Relaxed structures from a DFT study of the asymmetric 27.8° grain boundary (2 -8 7)/(-10 4 1) (Σ13) in L12 Al3Lu

They can include metastable forms and reference structures, such as a clean host or a free molecule. Learned potentials proposed many of the starting structures, and made any amorphous part.

A form of the boundary (243 Al and 81 Lu atoms), relaxed in r2SCAN:
324
Lattice="12.4798 0 -0.0036 4.1599 14.9988 0.0002 6.1929 -5.0646 31.9157" pbc="T T T"
Al 6.24 0 0
Lu 8.32 7.499 0
Al 9.006 0.962 0.189
Al 11.099 8.446 0.165
Al 11.8 1.915 0.354
Lu 13.88 9.403 0.395
Al 2.117 2.883 0.611
Al 4.172 10.387 0.591
Al 4.878 3.893 0.698
Al 7.58 4.814 0.836
Lu 6.935 11.367 0.83
Al 9.703 12.329 1.009
Al 10.361 5.728 1.17
Lu 12.473 13.258 1.167
Al 13.154 6.719 1.329
Al 15.231 14.244 1.355
Lu 1.379 0.176 1.555
Al 3.476 7.666 1.58
Al 4.177 1.075 1.74
Al 6.247 8.652 1.775
Lu 6.933 2.138 1.949
Al 9.029 9.639 1.975
Al 9.753 2.991 2.057
Al 11.797 10.554 2.161
Lu 12.483 4.02 2.297
Al 14.563 11.528 2.289
Al 2.737 5.06 2.472
Al 4.885 12.506 2.555
Al 7.639 13.499 2.815
Lu 5.562 5.95 2.866
Al 8.308 7.034 2.861
Al 10.421 14.438 2.939
Al 8.988 0.351 3.087
Lu 11.097 7.844 3.096
Al 11.706 1.321 3.257
Al 4.582 3.245 3.297
Al 13.88 8.751 3.279
Al 7.987 4.444 3.438
Al 2.009 2.224 3.496
Lu 4.167 9.814 3.455
Al 6.957 10.809 3.757
Lu 9.724 11.754 3.944
Al 10.514 5.163 4.117
Al 12.465 12.708 4.051
Lu 15.24 13.605 4.228
Al 13.206 6.145 4.254
Al 1.411 -0.378 4.526
Al 3.414 7.127 4.487
Lu 4.313 0.763 4.737
Al 6.267 8.21 4.758
Al 8.931 8.996 4.831
Lu 9.453 2.559 5.007
Al 11.851 9.913 4.973
Al 14.412 10.825 4.999
Al 12.39 3.339 5.234
Al 6.325 3.675 5.257
Lu 2.807 4.305 5.285
Al 4.969 11.941 5.369
Lu 8.272 6.237 5.648
Al 7.64 13.109 5.826
Al 11.698 0.863 6.016
Al 11.095 7.245 6.047
Al 10.441 13.9 6.007
Al 9.029 -0.211 6.139
Al 5.327 6.024 6.253
Al 4.174 9.344 6.294
Al 14.399 1.623 6.384
Lu 13.9 8.193 6.409
Al 9.907 10.659 6.643
Al 7.038 1.53 6.829
Lu 7.067 10.415 6.904
Lu 12.421 12.042 6.889
Al 15.243 12.344 6.853
Al 13.081 5.215 6.979
Al 4.666 2.999 7.225
Al 10.285 4.767 7.268
Lu 13.294 -1.048 7.518
Al 15.506 6.005 7.578
Al 4.675 0.242 7.731
Al 7.252 7.688 7.981
Lu 9.902 1.919 8.117
Al 11.858 9.409 8.073
Al 14.799 3.463 8.297
Lu 7.202 4.726 8.316
Al 9.2 12.485 8.335
Al 17.085 11.013 8.374
Al 10.166 -0.986 8.664
Al 11.915 6.709 8.669
Al 2.369 0.807 8.942
Lu 4.463 8.047 8.867
Al 9.245 9.475 8.973
Al 12.068 3.699 9.146
Lu 14.248 11.04 9.221
Lu 7.239 -0.751 9.318
Al 7.354 2.109 9.408
Al 6.64 12.569 9.406
Al 9.3 6.654 9.462
Al 4.519 5.14 9.558
Al 12.125 0.763 9.702
Al 14.145 8.245 9.783
Al 6.599 9.752 9.929
Al 11.378 11.329 9.985
Lu 4.525 2.284 10.077
Al 9.35 3.892 10.172
Lu 14.163 5.409 10.337
Al 16.318 12.887 10.324
Al 4.481 -0.626 10.513
Al 6.556 6.834 10.542
Al 9.369 0.857 10.765
Lu 11.345 8.451 10.827
Al 14.211 2.528 11.018
Al 16.284 9.98 10.952
Al 6.563 4.041 11.182
Lu 8.658 11.49 11.154
Al 11.396 5.558 11.333
Al 13.477 13.05 11.257
Lu 14.192 -0.393 11.507
Al 16.258 7.087 11.537
Al 8.609 8.611 11.708
Al 6.551 1.038 11.756
Lu 11.418 2.675 11.884
Al 13.467 10.176 11.886
Al 16.25 4.224 12.132
Al 18.349 11.7 12.078
Al 6.586 -1.755 12.216
Lu 8.639 5.742 12.307
Al 11.423 -0.224 12.46
Al 13.479 7.28 12.493
Al 3.788 1.312 12.708
Lu 5.864 8.815 12.668
Al 8.632 2.841 12.847
Al 10.717 10.376 12.875
Al 13.481 4.421 13.07
Lu 15.567 11.896 13.05
Al 3.792 -1.569 13.246
Al 5.859 5.936 13.281
Lu 8.656 -0.045 13.459
Al 10.702 7.469 13.472
Al 13.488 1.511 13.646
Al 15.57 9.018 13.653
Lu 5.865 3.041 13.848
Al 7.935 10.547 13.838
Al 10.716 4.582 14.03
Al 12.795 12.09 14.021
Al 13.494 -1.377 14.212
Lu 15.568 6.134 14.236
Al 5.875 0.153 14.427
Al 7.935 7.662 14.426
Al 10.721 1.702 14.602
Lu 12.788 9.21 14.603
Al 15.571 3.24 14.815
Al 17.65 10.744 14.795
Al 7.949 4.769 14.997
Lu 10.026 12.28 14.988
Al 10.726 -1.189 15.185
Al 12.794 6.318 15.188
Lu 15.578 0.346 15.378
Al 17.65 7.86 15.378
Al 7.953 1.884 15.573
Al 10.02 9.396 15.579
Lu 12.798 3.431 15.763
Al 14.872 10.937 15.761
Al 15.572 -2.531 15.955
Al 17.652 4.969 15.955
Lu 10.035 6.503 16.149
Al 7.961 -1.003 16.151
Al 12.813 0.538 16.333
Al 14.88 8.051 16.339
Al 5.182 2.075 16.535
Lu 7.254 9.588 16.534
Al 10.039 3.617 16.724
Al 12.106 11.123 16.727
Lu 12.807 -2.346 16.924
Al 14.883 5.165 16.916
Al 5.183 -0.809 17.118
Al 7.261 6.694 17.097
Lu 10.044 0.724 17.309
Al 12.111 8.232 17.311
Al 14.898 2.272 17.486
Al 16.958 9.781 17.486
Lu 7.265 3.8 17.676
Al 9.339 11.311 17.7
Al 10.038 -2.156 17.891
Al 12.116 5.353 17.882
Al 14.897 -0.612 18.074
Lu 16.968 6.893 18.064
Al 7.262 0.916 18.259
Al 9.344 8.424 18.266
Al 12.131 2.466 18.441
Lu 14.177 9.979 18.453
Al 16.973 3.998 18.632
Al 19.041 11.503 18.666
Al 9.352 5.513 18.842
Lu 7.265 -1.962 18.862
Al 12.116 -0.442 19.037
Al 14.2 7.093 19.065
Lu 16.969 1.119 19.244
Al 19.044 8.623 19.204
Al 9.354 2.654 19.419
Al 11.41 10.158 19.452
Lu 14.194 4.192 19.606
Al 16.247 11.689 19.696
Al 4.483 -1.766 19.834
Al 6.583 5.71 19.78
Al 9.365 -0.242 20.027
Lu 11.415 7.259 20.029
Al 14.223 1.324 20.205
Al 16.281 8.896 20.157
Al 6.575 2.847 20.375
Lu 8.641 10.328 20.405
Al 11.436 4.376 20.579
Al 9.355 -3.116 20.655
Al 16.27 5.894 20.731
Lu 14.174 -1.556 20.759
Al 8.621 7.406 20.894
Al 6.549 -0.045 20.96
Lu 11.487 1.483 21.086
Al 13.464 9.078 21.148
Al 16.276 3.101 21.37
Al 18.351 10.561 21.399
Al 6.515 -2.953 21.588
Lu 8.67 4.526 21.575
Al 13.483 6.042 21.74
Lu 18.307 7.65 21.835
Al 11.455 -1.395 21.927
Al 16.234 0.182 21.984
Al 8.688 1.689 22.129
Al 10.708 9.171 22.21
Al 13.532 3.28 22.45
Al 18.313 4.794 22.355
Al 16.193 -2.634 22.506
Al 15.479 7.825 22.504
Lu 15.594 10.685 22.594
Lu 8.584 -1.105 22.692
Al 10.764 6.236 22.767
Al 13.588 0.459 22.94
Lu 18.369 1.887 23.046
Al 20.464 9.127 22.97
Al 10.917 3.225 23.243
Al 12.666 10.92 23.248
Al 5.747 -1.078 23.539
Al 13.633 -2.551 23.577
Lu 15.631 5.208 23.596
Al 8.034 6.471 23.615
Al 10.975 0.525 23.84
Lu 12.93 8.015 23.795
Al 15.581 2.246 23.932
Al 18.158 9.692 24.181
Al 7.327 3.93 24.334
Lu 9.539 10.982 24.394
Al 12.548 5.167 24.644
Al 18.167 6.935 24.687
Al 9.752 4.719 24.934
Lu 10.412 -2.108 25.023
Lu 15.765 -0.48 25.008
Al 7.59 -2.41 25.06
Al 15.795 8.405 25.083
Al 12.925 -0.725 25.269
Lu 8.932 1.742 25.504
Al 8.434 8.311 25.528
Al 18.659 0.59 25.619
Al 17.505 3.91 25.66
Al 13.804 10.145 25.773
Al 12.392 -3.966 25.906
Al 11.737 2.689 25.866
Al 11.134 9.071 25.897
Al 15.193 -3.175 26.087
Lu 14.56 3.697 26.264
Al 17.864 -2.007 26.543
Lu 20.026 5.629 26.628
Al 16.508 6.259 26.655
Al 10.443 6.595 26.679
Al 8.42 -0.891 26.913
Al 10.981 0.021 26.939
Lu 13.379 7.375 26.905
Al 13.901 0.938 27.081
Al 16.565 1.724 27.155
Lu 18.52 9.172 27.175
Al 19.418 2.807 27.425
Al 21.422 10.313 27.387
Lu 7.592 -3.671 27.684
Al 9.627 3.79 27.658
Al 12.318 4.771 27.795
Al 10.368 -2.774 27.862
Lu 13.109 -1.819 27.968
Al 15.875 -0.875 28.155
Al 20.824 7.71 28.416
Lu 18.665 0.12 28.458
Al 14.845 5.49 28.474
Al 8.952 1.183 28.633
Al 18.251 6.689 28.615
Al 11.127 8.613 28.656
Lu 11.735 2.09 28.816
Al 13.845 9.584 28.825
Al 12.412 -4.504 28.973
Lu 17.27 3.984 29.046
Al 15.193 -3.564 29.097
Al 14.524 2.901 29.051
Al 17.947 -2.572 29.358
Al 20.095 4.875 29.44
Al 8.27 -1.594 29.623
Lu 10.35 5.914 29.616
Al 11.035 -0.62 29.751
Al 13.804 0.296 29.937
Al 13.079 6.944 29.855
Lu 15.9 7.796 29.963
Al 16.586 1.282 30.137
Al 18.655 8.859 30.172
Al 19.357 2.268 30.332
Lu 21.454 9.758 30.358
Al 7.601 -4.309 30.558
Al 9.679 3.215 30.583
Lu 10.359 -3.324 30.746
Al 12.472 4.206 30.743
Al 13.129 -2.395 30.904
Lu 15.897 -1.433 31.083
Al 15.253 5.12 31.076
Al 17.955 6.041 31.214
Al 18.661 -0.453 31.321
Al 20.716 7.051 31.302
Lu 8.952 0.532 31.518
Al 11.033 8.019 31.558
Al 11.734 1.488 31.747
Al 13.827 8.972 31.723

A form of the boundary (243 Al and 81 Lu atoms), relaxed in r2SCAN:
324
Lattice="12.4798 0 -0.0104 4.1599 14.9988 -0.0052 6.1904 -5.1142 32.0313" pbc="T T T"
Al 9.021 0.953 0.153
Al 11.095 8.456 0.163
Al 11.784 1.913 0.343
Lu 13.874 9.414 0.408
Al 2.091 2.88 0.541
Al 4.169 10.383 0.595
Al 4.869 3.885 0.678
Lu 6.937 11.363 0.816
Al 7.602 4.817 0.867
Al 9.703 12.301 1.023
Al 10.384 5.754 1.13
Lu 12.47 13.262 1.186
Al 13.179 6.727 1.336
Al 15.247 14.223 1.349
Lu 1.369 0.181 1.534
Al 3.483 7.68 1.531
Al 4.149 1.102 1.706
Lu 6.946 2.099 1.818
Al 6.258 8.653 1.76
Al 9.734 3.045 2.047
Al 9.016 9.618 1.985
Al 11.794 10.56 2.176
Lu 12.478 4.035 2.259
Al 14.546 11.523 2.346
Al 2.766 5.021 2.394
Al 4.876 12.509 2.549
Lu 5.552 5.957 2.83
Al 7.629 13.503 2.809
Al 8.327 6.951 2.85
Al 10.354 14.425 2.9
Al 9.038 0.382 3.056
Lu 11.101 7.852 3.099
Al 11.734 1.336 3.257
Al 4.732 3.215 3.339
Al 13.873 8.791 3.307
Al 2.048 2.273 3.401
Lu 4.171 9.836 3.451
Al 7.791 4.285 3.555
Al 6.966 10.835 3.757
Al 10.43 5.188 4.02
Lu 9.732 11.738 3.958
Al 12.453 12.766 4.097
Lu 15.249 13.615 4.242
Al 13.173 6.131 4.264
Al 3.345 7.137 4.311
Al 1.397 -0.362 4.496
Al 7.017 1.357 4.645
Al 6.344 8.258 4.617
Lu 4.196 0.735 4.767
Al 8.965 8.976 4.844
Lu 9.591 2.599 4.998
Al 11.91 9.889 5.048
Al 12.419 3.414 5.157
Lu 2.852 4.38 5.171
Al 14.483 10.81 5.168
Al 4.966 11.949 5.426
Al 6.051 3.881 5.558
Lu 8.223 6.209 5.676
Al 7.644 13.043 5.788
Al 11.123 7.191 6.043
Al 8.911 -0.126 6.115
Al 11.682 0.87 6.065
Al 10.355 13.954 6.1
Al 14.299 1.785 6.228
Al 5.25 6.448 6.266
Al 4.226 9.292 6.289
Lu 14.025 7.975 6.535
Al 9.918 10.651 6.66
Lu 7.083 10.365 6.895
Lu 12.418 12.104 6.927
Al 15.294 12.528 6.932
Al 6.472 1.628 7.226
Al 13.247 4.921 7.189
Al 10.249 4.75 7.329
Al 4.033 2.916 7.377
Lu 13.532 -0.895 7.521
Al 15.751 5.549 7.714
Al 4.153 0.066 7.89
Al 11.875 9.362 8.04
Lu 9.795 1.906 8.148
Al 7.252 7.69 8.057
Al 17.087 11.014 8.342
Lu 7.021 4.748 8.371
Al 9.165 12.42 8.397
Al 11.914 6.638 8.636
Al 10.066 -0.989 8.747
Al 14.454 1.611 8.833
Lu 4.421 7.989 8.893
Al 9.248 9.45 8.986
Al 12.014 3.598 9.193
Lu 14.245 10.99 9.201
Lu 7.129 -0.721 9.336
Al 9.283 6.626 9.485
Al 6.629 12.473 9.451
Al 7.38 2.151 9.592
Al 12.015 0.706 9.731
Al 14.122 8.189 9.822
Al 4.542 5.157 9.865
Al 6.572 9.721 9.956
Al 11.366 11.308 9.977
Lu 4.515 2.218 10.131
Al 9.331 3.919 10.186
Lu 14.152 5.312 10.292
Al 16.309 12.867 10.291
Al 4.475 -0.696 10.598
Al 6.554 6.839 10.607
Al 9.334 0.813 10.821
Lu 11.336 8.421 10.83
Al 16.277 9.956 10.967
Lu 8.653 11.435 11.204
Al 14.235 2.53 11.254
Al 6.548 4.035 11.282
Al 13.442 13.01 11.275
Al 11.395 5.526 11.352
Lu 14.182 -0.387 11.452
Al 16.203 7.083 11.606
Al 6.526 0.993 11.842
Al 8.608 8.584 11.751
Lu 11.385 2.644 11.932
Al 13.458 10.146 11.894
Al 18.332 11.688 12.103
Al 16.221 4.183 12.227
Al 6.574 -1.798 12.256
Lu 8.636 5.726 12.357
Al 11.418 -0.255 12.488
Al 13.465 7.231 12.505
Lu 5.85 8.801 12.712
Al 3.785 1.256 12.762
Al 8.616 2.812 12.897
Al 10.713 10.339 12.91
Al 13.453 4.418 13.117
Lu 15.552 11.871 13.071
Al 3.764 -1.602 13.279
Al 5.845 5.918 13.334
Lu 8.649 -0.083 13.51
Al 10.702 7.442 13.499
Al 13.465 1.455 13.699
Al 15.559 8.998 13.692
Lu 5.852 3.007 13.919
Al 7.924 10.52 13.88
Al 10.706 4.551 14.072
Al 12.783 12.056 14.059
Al 13.484 -1.399 14.224
Lu 15.552 6.113 14.3
Al 5.868 0.116 14.488
Al 7.927 7.641 14.467
Al 10.711 1.669 14.646
Lu 12.782 9.181 14.631
Al 17.637 10.726 14.829
Al 15.555 3.208 14.87
Al 7.943 4.745 15.039
Lu 10.014 12.246 15.036
Al 10.72 -1.217 15.224
Al 12.781 6.292 15.234
Lu 15.567 0.31 15.427
Al 17.641 7.841 15.414
Al 7.947 1.845 15.622
Al 10.013 9.37 15.613
Lu 12.784 3.402 15.811
Al 14.862 10.914 15.796
Al 15.562 -2.559 16.008
Al 17.642 4.941 16.002
Al 7.968 -1.029 16.22
Lu 10.047 6.482 16.205
Al 12.818 0.515 16.403
Al 14.883 8.039 16.393
Al 5.189 2.044 16.601
Lu 7.263 9.575 16.589
Al 10.049 3.592 16.782
Al 12.11 11.101 16.792
Lu 12.816 -2.362 16.98
Al 14.888 5.139 16.977
Al 7.275 6.677 17.146
Al 5.193 -0.842 17.186
Lu 10.048 0.704 17.385
Al 12.119 8.216 17.369
Al 14.904 2.244 17.548
Al 16.962 9.769 17.528
Lu 7.278 3.772 17.716
Al 9.346 11.283 17.791
Al 12.124 5.333 17.944
Al 10.047 -2.171 17.957
Al 14.906 -0.635 18.136
Lu 16.979 6.878 18.097
Al 7.271 0.887 18.324
Al 9.365 8.43 18.317
Al 12.128 2.443 18.517
Lu 14.181 9.968 18.506
Al 16.985 3.966 18.682
Al 19.066 11.486 18.737
Lu 7.279 -1.986 18.945
Al 9.377 5.467 18.899
Al 12.117 -0.454 19.106
Al 14.214 7.073 19.119
Lu 16.98 1.084 19.304
Al 19.045 8.628 19.254
Al 9.365 2.654 19.511
Al 11.412 10.14 19.528
Lu 14.194 4.158 19.659
Al 6.609 5.702 19.789
Al 16.256 11.683 19.76
Al 4.498 -1.803 19.912
Al 9.372 -0.261 20.122
Lu 11.445 7.241 20.084
Al 16.304 8.892 20.174
Al 14.222 1.301 20.265
Al 6.627 2.802 20.41
Lu 8.648 10.272 20.564
Al 9.388 -3.126 20.74
Al 11.435 4.359 20.664
Al 16.282 5.85 20.734
Lu 14.177 -1.55 20.812
Al 8.595 7.355 20.762
Al 6.553 -0.072 21.049
Lu 11.494 1.463 21.186
Al 13.497 9.071 21.195
Al 16.276 3.046 21.409
Al 18.355 10.581 21.418
Al 6.521 -2.983 21.725
Lu 8.678 4.573 21.724
Al 13.499 5.966 21.83
Lu 18.315 7.666 21.885
Al 11.465 -1.423 22.039
Al 16.259 0.164 22.06
Al 8.708 1.695 22.194
Al 18.288 4.727 22.15
Al 10.815 9.179 22.285
Al 15.45 7.733 22.423
Al 13.547 3.259 22.531
Al 16.201 -2.588 22.565
Lu 15.701 10.605 22.68
Lu 8.585 -1.105 22.815
Al 10.816 6.287 22.823
Al 13.582 0.435 23.03
Lu 18.409 1.896 23.123
Al 8.376 8.273 23.183
Al 12.764 10.873 23.269
Al 10.916 3.246 23.38
Al 13.665 -2.535 23.619
Lu 15.809 5.136 23.645
Al 5.743 -1.129 23.674
Lu 13.035 7.979 23.868
Al 10.956 0.522 23.975
Al 15.578 2.194 23.959
Al 18.678 9.818 24.126
Al 7.079 4.335 24.302
Lu 9.298 10.78 24.494
Al 18.797 6.968 24.638
Al 12.582 5.134 24.687
Al 9.583 4.964 24.827
Al 16.358 8.256 24.79
Al 7.536 -2.643 25.084
Lu 10.413 -2.219 25.089
Lu 15.747 -0.48 25.121
Al 12.912 -0.766 25.356
Lu 8.805 1.91 25.481
Al 18.604 0.592 25.727
Al 17.58 3.437 25.75
Al 8.531 8.099 25.788
Al 12.475 -4.07 25.916
Al 13.919 10.011 25.901
Al 11.707 2.693 25.973
Al 11.148 9.014 25.951
Al 15.186 -3.158 26.228
Lu 14.607 3.676 26.34
Al 16.779 6.004 26.458
Al 17.865 -2.064 26.59
Al 8.347 -0.926 26.847
Lu 19.978 5.504 26.845
Al 10.411 6.471 26.859
Al 10.92 -0.005 26.968
Lu 13.239 7.285 27.018
Al 13.865 0.908 27.172
Lu 18.635 9.15 27.249
Al 16.486 1.627 27.399
Al 15.813 8.528 27.371
Al 21.433 10.247 27.52
Al 19.485 2.747 27.704
Lu 7.581 -3.73 27.774
Al 9.657 3.754 27.752
Al 10.377 -2.881 27.919
Al 12.4 4.697 27.995
Lu 13.098 -1.854 28.058
Al 15.864 -0.95 28.259
Al 15.04 5.6 28.461
Lu 18.659 0.049 28.564
Al 20.782 7.611 28.615
Al 8.957 1.094 28.709
Al 18.098 6.67 28.677
Al 11.096 8.549 28.759
Lu 11.729 2.033 28.917
Al 13.792 9.503 28.959
Al 12.476 -4.541 29.116
Al 15.201 -3.619 29.206
Al 14.503 2.934 29.166
Lu 17.278 3.928 29.186
Al 17.954 -2.624 29.467
Al 20.064 4.863 29.622
Al 8.284 -1.639 29.67
Al 11.036 -0.676 29.84
Lu 10.352 5.849 29.757
Al 13.814 0.267 30.031
Al 13.096 6.84 29.968
Lu 15.884 7.785 30.198
Al 16.573 1.232 30.256
Al 18.681 8.782 30.31
Al 19.347 2.204 30.485
Lu 21.461 9.704 30.481
Al 7.583 -4.339 30.667
Al 9.652 3.158 30.68
Lu 10.36 -3.377 30.83
Al 12.446 4.131 30.886
Al 13.127 -2.416 30.992
Al 15.228 5.067 31.148
Lu 15.893 -1.478 31.2
Al 17.961 5.999 31.337
Al 18.661 -0.499 31.421
Al 20.739 7.005 31.475
Lu 8.956 0.471 31.608
Al 11.047 7.972 31.673
Al 11.735 1.429 31.853
Al 13.809 8.931 31.862
Al 12.43 -5.114 32.021
Lu 14.51 2.385 32.016
